Relaxed crystal structures

Zr3Cu4Ga4 (Immm), relaxed in r2SCAN:
{"group": "Immm", "cell": {"a": 4.05, "b": 6.421, "c": 13.347}, "sites": [["Zr", "2a", 0, 0, 0], ["Zr", "4j", 0.5, 0, 0.3743], ["Cu", "8l", 0, 0.3058, 0.3268], ["Ga", "4h", 0, 0.1965, 0.5], ["Ga", "4i", 0, 0, 0.2147]]}

ZrAuGa2 (P4/mmm), relaxed in r2SCAN:
{"group": "P4/mmm", "cell": {"a": 4.195, "c": 3.968}, "sites": [["Zr", "1a", 0, 0, 0], ["Au", "1c", 0.5, 0.5, 0], ["Ga", "2e", 0, 0.5, 0.5]]}

Zr4Ga3Ge (Pmm2), relaxed in r2SCAN:
{"group": "Pmm2", "cell": {"a": 3.838, "b": 3.901, "c": 10.196}, "sites": [["Zr", "1a", 0, 0, 0], ["Zr", "1b", 0, 0.5, 0.5007], ["Zr", "1c", 0.5, 0, 0.2853], ["Zr", "1d", 0.5, 0.5, 0.7875], ["Ga", "1a", 0, 0, 0.7247], ["Ga", "1b", 0, 0.5, 0.2292], ["Ga", "1c", 0.5, 0, 0.5626], ["Ge", "1d", 0.5, 0.5, 0.0608]]}

Zr4Ga3Ge (Imm2), relaxed in r2SCAN:
{"group": "Imm2", "cell": {"a": 3.874, "b": 3.852, "c": 20.442}, "sites": [["Zr", "2a", 0, 0, 0.5714], ["Zr", "2a", 0, 0, 0.1768], ["Zr", "2b", 0, 0.5, 0.9281], ["Zr", "2b", 0, 0.5, 0.321], ["Ge", "2a", 0, 0, 0.04], ["Ga", "2a", 0, 0, 0.7093], ["Ga", "2b", 0, 0.5, 0.4567], ["Ga", "2b", 0, 0.5, 0.7893]]}

ScZr2Ga2 (P4/mbm), relaxed in r2SCAN:
{"group": "P4/mbm", "cell": {"a": 7.249, "c": 3.811}, "sites": [["Sc", "2a", 0, 0, 0], ["Zr", "4h", 0.175, 0.675, 0.5], ["Ga", "4g", 0.3764, 0.8764, 0]]}
